Relaxed surfaces of Ba3ZrPt2O9 (P63/mmc)

Miller indices refer to the conventional cell with roughly a = 5.8 Å, c = 14.7 Å. A slab's termination, or an adsorbate's site, needn't be the most stable one. Unless it was free, the lattice is the bulk crystal's, which may come from another functional.

A (10-10) slab with H2O added as an adsorbate (12 Ba, 2 H, 37 O, 8 Pt and 4 Zr atoms), relaxed in r2SCAN with the first 18 atoms held:
63
Lattice="5.8094 0 0 0 14.7012 0 0 0 25.7009" pbc="T T F"
O 1.202 3.792 6.911
O 4.599 3.793 6.909
Pt 5.805 5.239 7.394
Pt 5.804 2.394 7.558
Ba 5.807 8.722 7.594
O 2.903 13.189 7.616
Ba 5.802 13.435 7.614
O 2.897 9.013 7.699
O 1.355 6.481 8.027
O 4.448 6.484 8.026
O 1.352 1.031 8.062
O 4.445 1.032 8.065
Zr 2.899 14.661 8.922
Ba 2.9 3.648 9.044
Zr 2.901 7.49 8.956
O 5.804 11.019 9.21
O 5.801 3.228 9.279
Ba 2.899 11.092 9.266
O 1.393 13.585 9.992
O 4.405 13.584 9.992
O 1.394 8.442 10.09
O 4.406 8.447 10.085
O 2.914 6.048 10.61
O 2.905 1.265 10.666
Ba 5.803 6.08 10.75
Ba 5.8 1.166 10.826
Pt 5.803 9.655 10.849
Pt 5.803 12.394 10.817
O 1.608 3.686 11.611
O 4.188 3.682 11.63
O 1.288 11.029 11.553
O 4.509 11.029 11.55
Pt 2.895 5.054 12.347
Pt 2.893 2.319 12.374
Ba 2.899 13.555 12.376
Ba 2.9 8.625 12.453
O 5.797 13.444 12.536
O 5.794 8.672 12.604
O 1.486 6.254 13.105
O 1.485 1.141 13.201
O 4.304 1.157 13.238
O 4.31 6.226 13.156
Ba 5.793 3.624 13.837
O 2.869 3.694 13.945
O 2.923 11.494 13.912
Ba 0.005 11.071 14.151
Zr 0.006 0.056 14.29
Zr 0.009 7.208 14.266
O 1.546 13.676 15.12
O 1.557 8.211 15.172
O 4.272 8.183 15.215
O 4.265 13.709 15.156
O 0.088 5.664 15.546
Ba 2.895 1.368 15.629
O 0.072 1.545 15.624
Pt 2.915 12.322 15.633
Ba 2.898 5.896 15.665
Pt 2.918 9.461 15.793
O 1.714 10.912 16.259
O 4.119 10.917 16.276
H 5.222 4.416 16.432
H 5.218 2.82 16.456
O 4.651 3.624 16.684

A (10-10) slab with H2O added as an adsorbate (12 Ba, 2 H, 37 O, 8 Pt and 4 Zr atoms), relaxed in r2SCAN with the first 18 atoms held:
63
Lattice="5.8094 0 0 0 14.7012 0 0 0 25.7009" pbc="T T F"
O 1.202 3.792 6.911
O 4.599 3.793 6.909
Pt 5.805 5.239 7.394
Pt 5.804 2.394 7.558
Ba 5.807 8.722 7.594
O 2.903 13.189 7.616
Ba 5.802 13.435 7.614
O 2.897 9.013 7.699
O 1.355 6.481 8.027
O 4.448 6.484 8.026
O 1.352 1.031 8.062
O 4.445 1.032 8.065
Zr 2.899 14.661 8.922
Ba 2.9 3.648 9.044
Zr 2.901 7.49 8.956
O 5.804 11.019 9.21
O 5.801 3.228 9.279
Ba 2.899 11.092 9.266
O 1.394 13.587 9.987
O 4.404 13.588 9.989
O 1.394 8.442 10.088
O 4.404 8.444 10.087
O 2.901 6.028 10.613
O 2.897 1.283 10.675
Ba 5.802 1.173 10.837
Ba 5.805 6.066 10.762
Pt 5.804 9.657 10.842
Pt 5.804 12.396 10.804
O 1.288 11.032 11.544
O 4.511 11.032 11.544
O 1.605 3.689 11.662
O 4.192 3.686 11.662
Pt 2.897 2.32 12.394
Pt 2.899 5.061 12.365
Ba 2.898 8.677 12.45
Ba 2.899 13.505 12.381
O 5.805 13.441 12.508
O 5.802 8.687 12.591
O 1.504 6.282 13.12
O 4.297 6.276 13.123
O 1.499 1.131 13.215
O 4.296 1.128 13.212
Ba 5.802 3.607 13.95
O 2.898 3.696 13.998
O 2.895 11.481 13.963
Zr 5.803 7.232 14.248
Ba 5.804 11.08 14.164
Zr 5.804 0.041 14.265
O 1.529 13.646 15.089
O 4.271 13.643 15.085
O 1.538 8.249 15.176
O 4.257 8.245 15.178
O 0.003 5.709 15.508
Ba 2.902 1.218 15.598
O 5.796 1.496 15.599
Ba 2.894 5.995 15.594
Pt 2.899 12.315 15.678
Pt 2.898 9.479 15.829
O 1.683 10.925 16.362
O 4.117 10.924 16.358
O 2.91 12.998 17.81
H 2.146 12.431 18.02
H 3.675 12.429 18.01

A (10-10) slab with H2O added as an adsorbate (12 Ba, 2 H, 37 O, 8 Pt and 4 Zr atoms), relaxed in r2SCAN with the first 18 atoms held:
63
Lattice="5.8094 0 0 0 14.7012 0 0 0 25.7009" pbc="T T F"
O 1.202 3.792 6.911
O 4.599 3.793 6.909
Pt 5.805 5.239 7.394
Pt 5.804 2.394 7.558
Ba 5.807 8.722 7.594
O 2.903 13.189 7.616
Ba 5.802 13.435 7.614
O 2.897 9.013 7.699
O 1.355 6.481 8.027
O 4.448 6.484 8.026
O 1.352 1.031 8.062
O 4.445 1.032 8.065
Zr 2.899 14.661 8.922
Ba 2.9 3.648 9.044
Zr 2.901 7.49 8.956
O 5.804 11.019 9.21
O 5.801 3.228 9.279
Ba 2.899 11.092 9.266
O 1.392 13.587 9.987
O 4.401 13.588 9.992
O 1.398 8.444 10.087
O 4.408 8.444 10.084
O 2.906 6.031 10.612
O 2.894 1.283 10.673
Ba 5.803 1.175 10.835
Ba 5.807 6.066 10.76
Pt 5.806 9.658 10.841
Pt 5.802 12.396 10.807
O 4.51 11.029 11.544
O 1.287 11.035 11.55
O 1.603 3.691 11.66
O 4.194 3.684 11.658
Pt 2.896 2.321 12.391
Pt 2.904 5.06 12.363
Ba 2.901 8.67 12.447
Ba 2.893 13.502 12.383
O 5.8 13.44 12.515
O 5.805 8.684 12.586
O 1.509 6.28 13.117
O 4.306 6.268 13.127
O 1.502 1.126 13.22
O 4.298 1.135 13.206
Ba 5.806 3.624 13.945
O 2.901 3.697 13.994
O 2.994 11.483 13.983
Zr 0.001 7.237 14.246
Ba 5.788 11.074 14.164
Zr 5.787 0.051 14.264
O 1.488 13.635 15.113
O 4.235 13.688 15.099
O 1.559 8.252 15.153
O 4.272 8.255 15.171
O 0.023 5.72 15.513
Ba 2.902 1.25 15.575
O 5.798 1.504 15.6
Ba 2.9 6.006 15.59
Pt 2.885 12.327 15.685
Pt 2.909 9.49 15.822
O 1.669 10.918 16.325
O 4.098 10.937 16.375
H 1.513 13.417 17.427
O 2.455 13.339 17.659
H 2.507 12.583 18.259

A (10-10) slab with H2O added as an adsorbate (12 Ba, 2 H, 37 O, 8 Pt and 4 Zr atoms), relaxed in r2SCAN with the first 18 atoms held:
63
Lattice="5.8094 0 0 0 14.7012 0 0 0 25.7009" pbc="T T F"
O 1.202 3.792 6.911
O 4.599 3.793 6.909
Pt 5.805 5.239 7.394
Pt 5.804 2.394 7.558
Ba 5.807 8.722 7.594
O 2.903 13.189 7.616
Ba 5.802 13.435 7.614
O 2.897 9.013 7.699
O 1.355 6.481 8.027
O 4.448 6.484 8.026
O 1.352 1.031 8.062
O 4.445 1.032 8.065
Zr 2.899 14.661 8.922
Ba 2.9 3.648 9.044
Zr 2.901 7.49 8.956
O 5.804 11.019 9.21
O 5.801 3.228 9.279
Ba 2.899 11.092 9.266
O 1.399 13.571 9.985
O 4.415 13.579 9.99
O 1.381 8.432 10.078
O 4.395 8.435 10.094
O 2.857 6.018 10.595
O 2.893 1.228 10.692
Ba 0.006 1.195 10.83
Ba 5.808 6.053 10.754
Pt 5.8 9.64 10.846
Pt 0.003 12.377 10.803
O 1.293 11.012 11.538
O 4.193 3.651 11.624
O 4.513 11.025 11.552
O 1.606 3.628 11.669
Pt 2.9 5.028 12.343
Pt 2.92 2.291 12.405
Ba 2.914 13.516 12.36
Ba 2.878 8.582 12.457
O 0.028 13.432 12.519
O 0.007 8.657 12.587
O 4.306 6.262 13.018
O 4.354 1.128 13.244
O 1.477 6.184 13.18
O 1.498 1.14 13.298
O 2.962 3.682 13.935
O 2.805 11.46 13.9
Ba 0.049 3.633 13.963
Ba 5.786 10.976 14.169
Zr 0.003 14.637 14.198
Zr 5.731 7.172 14.268
O 4.169 8.202 15.113
O 4.293 13.576 15.051
O 1.528 13.664 15.137
O 1.449 8.178 15.244
O 5.571 5.67 15.508
Pt 2.881 12.275 15.63
Ba 2.927 1.304 15.669
O 5.643 1.443 15.746
Ba 2.818 5.781 15.712
Pt 2.825 9.423 15.792
O 4.065 10.852 16.242
H 0.383 2.057 16.276
O 1.663 10.903 16.316
O 1.678 3.354 16.616
H 1.097 3.75 17.272

A (10-10) slab (12 Ba, 36 O, 8 Pt and 4 Zr atoms), relaxed in r2SCAN with the first 18 atoms held:
60
Lattice="5.8094 0 0 0 14.7012 0 0 0 25.7009" pbc="T T F"
O 1.202 3.792 6.911
O 4.599 3.793 6.909
Pt 5.805 5.239 7.394
Pt 5.804 2.394 7.558
Ba 5.807 8.722 7.594
O 2.903 13.189 7.616
Ba 5.802 13.435 7.614
O 2.897 9.013 7.699
O 1.355 6.481 8.027
O 4.448 6.484 8.026
O 1.352 1.031 8.062
O 4.445 1.032 8.065
Zr 2.899 14.661 8.922
Ba 2.9 3.648 9.044
Zr 2.901 7.49 8.956
O 5.804 11.019 9.21
O 5.801 3.228 9.279
Ba 2.899 11.092 9.266
O 1.394 13.585 9.991
O 4.405 13.587 9.994
O 1.394 8.441 10.086
O 4.405 8.44 10.087
O 2.896 6.026 10.613
O 2.896 1.276 10.672
Ba 5.804 1.176 10.837
Ba 5.804 6.061 10.76
Pt 5.805 9.654 10.843
Pt 5.804 12.393 10.812
O 1.289 11.027 11.546
O 4.51 11.027 11.548
O 1.603 3.678 11.659
O 4.192 3.678 11.654
Pt 2.898 2.312 12.39
Pt 2.899 5.051 12.361
Ba 2.9 8.642 12.444
Ba 2.9 13.529 12.365
O 5.807 13.429 12.53
O 5.807 8.679 12.592
O 1.499 6.259 13.125
O 4.297 6.269 13.11
O 1.5 1.121 13.216
O 4.299 1.117 13.205
Ba 5.803 3.608 13.937
O 2.884 11.475 13.92
O 2.901 3.686 13.992
Ba 5.802 11.056 14.156
Zr 5.804 0.042 14.281
Zr 5.802 7.212 14.25
O 1.537 13.676 15.146
O 4.252 13.67 15.129
O 1.538 8.214 15.186
O 4.256 8.222 15.174
O 5.775 5.688 15.504
Ba 2.906 1.269 15.588
O 5.785 1.513 15.588
Ba 2.909 5.979 15.611
Pt 2.894 12.308 15.642
Pt 2.895 9.464 15.807
O 1.691 10.91 16.296
O 4.103 10.91 16.283

A (10-10) slab with NH3 added as an adsorbate (12 Ba, 3 H, 1 N, 36 O, 8 Pt and 4 Zr atoms), relaxed in r2SCAN with the first 18 atoms held:
64
Lattice="5.8094 0 0 0 14.7012 0 0 0 25.7009" pbc="T T F"
O 1.202 3.792 6.911
O 4.599 3.793 6.909
Pt 5.805 5.239 7.394
Pt 5.804 2.394 7.558
Ba 5.807 8.722 7.594
O 2.903 13.189 7.616
Ba 5.802 13.435 7.614
O 2.897 9.013 7.699
O 1.355 6.481 8.027
O 4.448 6.484 8.026
O 1.352 1.031 8.062
O 4.445 1.032 8.065
Zr 2.899 14.661 8.922
Ba 2.9 3.648 9.044
Zr 2.901 7.49 8.956
O 5.804 11.019 9.21
O 5.801 3.228 9.279
Ba 2.899 11.092 9.266
O 1.394 13.585 9.993
O 4.403 13.585 9.994
O 1.396 8.444 10.084
O 4.406 8.445 10.082
O 2.904 6.029 10.607
O 2.897 1.282 10.667
Ba 5.802 1.166 10.839
Ba 5.805 6.067 10.751
Pt 5.805 9.657 10.839
Pt 5.803 12.394 10.814
O 4.511 11.027 11.549
O 1.605 3.685 11.649
O 1.288 11.028 11.551
O 4.196 3.681 11.652
Pt 2.898 2.316 12.381
Pt 2.902 5.056 12.353
Ba 2.899 8.68 12.444
Ba 2.897 13.483 12.395
O 5.803 13.426 12.536
O 5.802 8.678 12.579
O 1.504 6.272 13.108
O 4.302 6.263 13.12
O 1.496 1.125 13.208
O 4.296 1.12 13.208
Ba 5.805 3.625 13.93
O 2.899 3.696 13.987
O 2.916 11.509 14.01
Zr 5.806 7.238 14.232
Ba 5.803 11.074 14.181
Zr 5.804 0.039 14.29
O 1.549 8.26 15.135
O 4.262 8.256 15.149
O 1.531 13.683 15.149
O 4.274 13.686 15.161
Ba 2.902 1.295 15.512
O 0.018 5.723 15.507
O 5.8 1.528 15.597
Ba 2.894 6.011 15.568
Pt 2.901 12.335 15.743
Pt 2.903 9.492 15.806
O 1.681 10.915 16.359
O 4.115 10.916 16.374
N 2.865 13.06 17.754
H 2.018 13.581 17.957
H 3.693 13.591 18.001
H 2.854 12.196 18.289

A (10-10) slab with NH3 added as an adsorbate (12 Ba, 3 H, 1 N, 36 O, 8 Pt and 4 Zr atoms), relaxed in r2SCAN with the first 18 atoms held:
64
Lattice="5.8094 0 0 0 14.7012 0 0 0 25.7009" pbc="T T F"
O 1.202 3.792 6.911
O 4.599 3.793 6.909
Pt 5.805 5.239 7.394
Pt 5.804 2.394 7.558
Ba 5.807 8.722 7.594
O 2.903 13.189 7.616
Ba 5.802 13.435 7.614
O 2.897 9.013 7.699
O 1.355 6.481 8.027
O 4.448 6.484 8.026
O 1.352 1.031 8.062
O 4.445 1.032 8.065
Zr 2.899 14.661 8.922
Ba 2.9 3.648 9.044
Zr 2.901 7.49 8.956
O 5.804 11.019 9.21
O 5.801 3.228 9.279
Ba 2.899 11.092 9.266
O 1.408 13.588 10.012
O 4.393 13.59 10.013
O 1.379 8.45 10.059
O 4.415 8.452 10.06
O 2.898 6.031 10.615
O 2.897 1.272 10.67
Ba 5.803 1.167 10.829
Ba 5.804 6.078 10.771
Pt 5.803 9.663 10.835
Pt 5.805 12.399 10.819
O 1.602 3.68 11.648
O 4.192 3.68 11.649
O 1.286 11.043 11.552
O 4.511 11.046 11.55
Pt 2.897 2.307 12.376
Pt 2.897 5.045 12.359
Ba 2.895 8.57 12.409
Ba 2.9 13.403 12.424
O 5.8 8.642 12.548
O 5.806 13.404 12.561
O 1.508 1.106 13.176
O 4.286 1.103 13.174
O 1.483 6.241 13.156
O 4.311 6.236 13.158
Ba 5.802 3.707 13.93
O 2.897 3.688 13.988
O 2.931 10.545 14.009
Ba 5.796 10.99 14.184
Zr 5.803 0.112 14.269
Zr 5.796 7.306 14.26
O 4.26 8.347 15.145
O 1.519 8.361 15.131
O 1.545 13.791 15.167
O 4.259 13.783 15.163
O 5.794 1.62 15.546
Ba 2.897 6.034 15.485
Ba 2.902 1.337 15.597
O 0 5.805 15.567
Pt 2.888 9.701 15.732
Pt 2.898 12.543 15.811
O 1.67 11.117 16.352
O 4.105 11.111 16.369
N 2.745 8.955 17.725
H 1.945 8.336 17.814
H 3.591 8.522 18.08
H 2.555 9.805 18.248

A (10-10) slab with NH3 added as an adsorbate (12 Ba, 3 H, 1 N, 36 O, 8 Pt and 4 Zr atoms), relaxed in r2SCAN with the first 18 atoms held:
64
Lattice="5.8094 0 0 0 14.7012 0 0 0 25.7009" pbc="T T F"
O 1.202 3.792 6.911
O 4.599 3.793 6.909
Pt 5.805 5.239 7.394
Pt 5.804 2.394 7.558
Ba 5.807 8.722 7.594
O 2.903 13.189 7.616
Ba 5.802 13.435 7.614
O 2.897 9.013 7.699
O 1.355 6.481 8.027
O 4.448 6.484 8.026
O 1.352 1.031 8.062
O 4.445 1.032 8.065
Zr 2.899 14.661 8.922
Ba 2.9 3.648 9.044
Zr 2.901 7.49 8.956
O 5.804 11.019 9.21
O 5.801 3.228 9.279
Ba 2.899 11.092 9.266
O 1.393 13.585 9.993
O 4.405 13.584 9.992
O 1.394 8.44 10.089
O 4.406 8.444 10.085
O 2.912 6.038 10.61
O 2.905 1.269 10.668
Ba 5.803 1.17 10.832
Ba 5.805 6.07 10.754
Pt 5.803 9.654 10.846
Pt 5.803 12.393 10.815
O 4.508 11.028 11.547
O 1.606 3.682 11.631
O 4.194 3.68 11.644
O 1.288 11.028 11.552
Pt 2.898 2.315 12.379
Pt 2.899 5.052 12.351
Ba 2.899 8.633 12.449
Ba 2.899 13.544 12.371
O 5.795 13.437 12.533
O 5.792 8.675 12.597
O 4.308 6.235 13.145
O 1.493 6.264 13.098
O 1.491 1.129 13.195
O 4.306 1.146 13.231
Ba 5.798 3.617 13.887
O 2.927 11.484 13.916
O 2.884 3.689 13.963
Ba 0 11.062 14.153
Zr 5.807 0.047 14.287
Zr 0.001 7.213 14.257
O 1.538 13.664 15.121
O 1.542 8.225 15.167
O 4.262 8.192 15.207
O 4.258 13.697 15.156
O 0.089 5.676 15.524
Ba 2.876 1.339 15.608
O 0.082 1.527 15.608
Ba 2.874 5.918 15.632
Pt 2.908 12.316 15.637
Pt 2.911 9.461 15.8
O 1.703 10.91 16.269
O 4.115 10.914 16.288
H 5.131 2.81 16.823
H 5.134 4.429 16.806
N 4.57 3.625 17.126
H 4.596 3.636 18.14

A (10-10) slab with NH3 added as an adsorbate (12 Ba, 3 H, 1 N, 36 O, 8 Pt and 4 Zr atoms), relaxed in r2SCAN with the first 18 atoms held:
64
Lattice="5.8094 0 0 0 14.7012 0 0 0 25.7009" pbc="T T F"
O 1.202 3.792 6.911
O 4.599 3.793 6.909
Pt 5.805 5.239 7.394
Pt 5.804 2.394 7.558
Ba 5.807 8.722 7.594
O 2.903 13.189 7.616
Ba 5.802 13.435 7.614
O 2.897 9.013 7.699
O 1.355 6.481 8.027
O 4.448 6.484 8.026
O 1.352 1.031 8.062
O 4.445 1.032 8.065
Zr 2.899 14.661 8.922
Ba 2.9 3.648 9.044
Zr 2.901 7.49 8.956
O 5.804 11.019 9.21
O 5.801 3.228 9.279
Ba 2.899 11.092 9.266
O 1.401 13.583 9.993
O 4.398 13.585 9.999
O 1.389 8.454 10.087
O 4.409 8.457 10.087
O 2.902 6.043 10.604
O 2.896 1.268 10.67
Ba 5.801 6.047 10.744
Ba 5.803 1.168 10.831
Pt 5.807 12.401 10.807
Pt 5.805 9.671 10.855
O 1.606 3.695 11.639
O 4.21 3.691 11.644
O 1.299 11.048 11.563
O 4.506 11.05 11.573
Pt 2.907 5.058 12.343
Pt 2.903 2.323 12.368
Ba 2.899 8.622 12.412
Ba 2.902 13.474 12.424
O 0.011 13.438 12.509
O 0.001 8.703 12.601
O 1.478 6.25 13.105
O 4.304 6.298 13.113
O 1.491 1.145 13.185
O 4.292 1.111 13.171
Ba 0.003 3.632 13.923
O 2.909 3.7 13.972
Zr 0.036 7.264 14.216
Ba 5.774 11.124 14.2
Zr 0.014 0.06 14.255
O 2.846 11.042 14.296
O 4.279 13.617 14.997
O 1.543 13.688 15.048
O 1.629 8.253 15.112
O 4.29 8.329 15.175
O 5.756 5.775 15.508
Ba 2.955 5.983 15.523
Ba 2.941 1.259 15.551
O 5.745 1.531 15.571
Pt 2.966 9.616 15.684
Pt 2.934 12.44 15.825
O 4.206 11.014 16.403
O 1.598 11.008 16.469
H 1.599 11.011 17.435
N 2.905 13.404 17.569
H 2.127 14.058 17.613
H 3.779 13.888 17.76

A (10-10) slab with NH3 added as an adsorbate (12 Ba, 3 H, 1 N, 36 O, 8 Pt and 4 Zr atoms), relaxed in r2SCAN with the first 18 atoms held:
64
Lattice="5.8094 0 0 0 14.7012 0 0 0 25.7009" pbc="T T F"
O 1.202 3.792 6.911
O 4.599 3.793 6.909
Pt 5.805 5.239 7.394
Pt 5.804 2.394 7.558
Ba 5.807 8.722 7.594
O 2.903 13.189 7.616
Ba 5.802 13.435 7.614
O 2.897 9.013 7.699
O 1.355 6.481 8.027
O 4.448 6.484 8.026
O 1.352 1.031 8.062
O 4.445 1.032 8.065
Zr 2.899 14.661 8.922
Ba 2.9 3.648 9.044
Zr 2.901 7.49 8.956
O 5.804 11.019 9.21
O 5.801 3.228 9.279
Ba 2.899 11.092 9.266
O 1.394 13.586 9.992
O 4.402 13.585 9.993
O 1.396 8.443 10.087
O 4.405 8.443 10.085
O 2.901 6.026 10.606
O 2.899 1.282 10.667
Ba 5.803 1.167 10.837
Ba 5.805 6.067 10.753
Pt 5.805 9.657 10.841
Pt 5.803 12.394 10.811
O 1.288 11.03 11.548
O 4.511 11.028 11.546
O 1.606 3.684 11.65
O 4.195 3.683 11.651
Pt 2.899 2.316 12.381
Pt 2.901 5.057 12.354
Ba 2.9 8.685 12.448
Ba 2.896 13.482 12.394
O 5.801 13.431 12.53
O 5.805 8.685 12.587
O 1.502 6.27 13.112
O 4.299 6.272 13.113
O 1.498 1.123 13.206
O 4.3 1.125 13.21
Ba 5.806 3.622 13.93
O 2.9 3.693 13.988
O 2.92 11.497 14
Zr 5.807 7.232 14.234
Ba 5.799 11.072 14.181
Zr 5.8 0.035 14.284
O 1.524 13.671 15.138
O 1.547 8.243 15.156
O 4.263 8.247 15.159
O 4.268 13.681 15.15
Ba 2.894 1.297 15.512
O 5.804 5.711 15.504
O 0.003 1.522 15.599
Ba 2.904 6.002 15.574
Pt 2.896 12.327 15.732
Pt 2.902 9.484 15.809
O 1.678 10.908 16.352
O 4.112 10.913 16.367
N 2.831 13.063 17.738
H 2.001 13.623 17.9
H 3.673 13.556 18.013
H 2.755 12.206 18.279

A (10-10) slab (12 Ba, 36 O, 8 Pt and 4 Zr atoms), relaxed in r2SCAN with the first 18 atoms held:
60
Lattice="5.8094 0 0 0 14.7012 0 0 0 25.7009" pbc="T T F"
O 1.202 3.792 6.911
O 4.599 3.793 6.909
Pt 5.805 5.239 7.394
Pt 5.804 2.394 7.558
Ba 5.807 8.722 7.594
O 2.903 13.189 7.616
Ba 5.802 13.435 7.614
O 2.897 9.013 7.699
O 1.355 6.481 8.027
O 4.448 6.484 8.026
O 1.352 1.031 8.062
O 4.445 1.032 8.065
Zr 2.899 14.661 8.922
Ba 2.9 3.648 9.044
Zr 2.901 7.49 8.956
O 5.804 11.019 9.21
O 5.801 3.228 9.279
Ba 2.899 11.092 9.266
O 1.406 13.591 10.012
O 4.393 13.592 10.014
O 1.38 8.448 10.059
O 4.419 8.45 10.058
O 2.902 6.037 10.623
O 2.899 1.272 10.675
Ba 5.804 1.17 10.834
Ba 5.806 6.059 10.768
Pt 5.805 9.663 10.836
Pt 5.804 12.402 10.819
O 1.289 11.045 11.549
O 4.511 11.045 11.55
O 1.606 3.684 11.654
O 4.196 3.682 11.655
Pt 2.9 2.31 12.383
Pt 2.901 5.046 12.371
Ba 2.9 8.524 12.378
Ba 2.9 13.443 12.423
O 5.805 8.644 12.551
O 5.805 13.408 12.563
O 1.511 1.109 13.178
O 4.288 1.106 13.178
O 1.488 6.241 13.159
O 4.315 6.24 13.162
Ba 5.806 3.709 13.937
O 2.9 10.563 13.932
O 2.901 3.691 13.993
Ba 5.805 11.008 14.16
Zr 5.806 0.129 14.282
Zr 5.806 7.295 14.255
O 1.547 8.352 15.137
O 4.257 8.352 15.139
O 1.542 13.806 15.181
O 4.259 13.805 15.18
O 5.802 1.638 15.548
Ba 2.903 1.348 15.633
O 0.001 5.812 15.554
Ba 2.9 6.058 15.566
Pt 2.901 9.715 15.644
Pt 2.901 12.559 15.812
O 1.694 11.113 16.296
O 4.108 11.113 16.296
